Relaxed crystal structures

ZnMnS2 (I-42d), relaxed in PBE:
{"group": "I-42d", "cell": {"a": 5.498, "c": 10.848}, "sites": [["Mn", "4a", 0, 0, 0], ["Zn", "4b", 0, 0, 0.5], ["S", "8d", 0.2534, 0.25, 0.125]]}

BaGd2ZnS5 (I4/mcm), relaxed in PBE:
{"group": "I4/mcm", "cell": {"a": 7.766, "c": 13.624}, "sites": [["Ba", "4a", 0, 0, 0.25], ["Gd", "8h", 0.1624, 0.6624, 0], ["Zn", "4b", 0, 0.5, 0.25], ["S", "4c", 0, 0, 0], ["S", "16l", 0.1492, 0.6492, 0.6313]]}

Gd2ZnS4 (Fd-3m), relaxed in PBE:
{"group": "Fd-3m", "origin": 2, "cell": {"a": 11.117}, "sites": [["Zn", "8a", 0.125, 0.125, 0.125], ["Gd", "16d", 0.5, 0.5, 0.5], ["S", "32e", 0.2511, 0.2511, 0.2511]]}

Eu2Zn2S3F2 (I-4m2), relaxed in PBE:
{"group": "I-4m2", "cell": {"a": 3.893, "c": 22.87}, "sites": [["Eu", "4e", 0, 0, 0.1827], ["Zn", "4f", 0, 0.5, 0.0584], ["S", "2a", 0, 0, 0], ["S", "4e", 0, 0, 0.3786], ["F", "2c", 0, 0.5, 0.25], ["F", "2d", 0, 0.5, 0.75]]}

Gd2Zn2O2S3 (I-4m2), relaxed in PBE:
{"group": "I-4m2", "cell": {"a": 3.832, "c": 22.595}, "sites": [["Gd", "4e", 0, 0, 0.1971], ["Zn", "4f", 0, 0.5, 0.0602], ["S", "2a", 0, 0, 0], ["S", "4e", 0, 0, 0.3758], ["O", "2c", 0, 0.5, 0.25], ["O", "2d", 0, 0.5, 0.75]]}

KGdZnS3 (Cmcm), relaxed in PBE:
{"group": "Cmcm", "cell": {"a": 4.03, "b": 14.354, "c": 10.719}, "sites": [["K", "4c", 0, 0.7457, 0.25], ["Gd", "4a", 0, 0, 0], ["Zn", "4c", 0, 0.465, 0.25], ["S", "4c", 0, 0.0625, 0.25], ["S", "8f", 0, 0.3778, 0.0684]]}

NaGdZnS3 (Cmcm), relaxed in PBE:
{"group": "Cmcm", "cell": {"a": 3.957, "b": 13.168, "c": 10.76}, "sites": [["Na", "4c", 0, 0.7553, 0.25], ["Gd", "4a", 0, 0, 0], ["Zn", "4c", 0, 0.4712, 0.25], ["S", "4c", 0, 0.0776, 0.25], ["S", "8f", 0, 0.3685, 0.0758]]}

Gd2ZnS4 (Pc), relaxed in PBE:
{"group": "Pc", "cell": {"a": 6.68, "b": 7.039, "c": 6.76, "beta": 101.58}, "sites": [["Gd", "2a", 0.307, 0.8133, 0.2], ["Gd", "2a", 0.7025, 0.7198, 0.8194], ["Zn", "2a", 0.1065, 0.3821, 0.0807], ["S", "2a", 0.0802, 0.1283, 0.2882], ["S", "2a", 0.932, 0.3781, 0.723], ["S", "2a", 0.569, 0.0151, 0.0192], ["S", "2a", 0.4303, 0.477, 1.0187]]}

Gd2ZnS4 (P21), relaxed in PBE:
{"group": "P2_1", "cell": {"a": 6.613, "b": 6.974, "c": 6.812, "beta": 100.59}, "sites": [["Gd", "2a", 0.3093, 0.05, 0.9363], ["Gd", "2a", 0.6968, 0.9505, 0.5539], ["Zn", "2a", 0.0831, 0.6232, 0.8036], ["S", "2a", 0.085, 0.3752, 0.0468], ["S", "2a", 0.9155, 0.6151, 0.4762], ["S", "2a", 0.5656, 0.2654, 0.7551], ["S", "2a", 0.4169, 0.7217, 0.754]]}

Gd2ZnSeS3 (Pc), relaxed in PBE:
{"group": "Pc", "cell": {"a": 6.704, "b": 7.1, "c": 6.84, "beta": 100.44}, "sites": [["Gd", "2a", 0.307, 0.8137, 0.2], ["Gd", "2a", 0.6951, 0.7248, 0.8104], ["Zn", "2a", 0.1116, 0.3808, 0.0961], ["S", "2a", 0.0796, 0.1271, 0.2961], ["Se", "2a", 0.9172, 0.3674, 0.7325], ["S", "2a", 0.5645, 0.0163, 0.0136], ["S", "2a", 0.4259, 0.4762, 1.018]]}

EuZnSiS4 (Ama2), relaxed in PBE:
{"group": "Ama2", "cell": {"a": 10.32, "b": 10.141, "c": 6.12}, "sites": [["Eu", "4a", 0, 0, 0], ["Zn", "4b", 0.25, 0.3457, 0.0688], ["Si", "4b", 0.25, 0.2205, 0.5027], ["S", "4b", 0.25, 0.8964, 0.2032], ["S", "4b", 0.25, 0.0616, 0.7299], ["S", "8c", 0.0867, 0.2373, 0.2847]]}
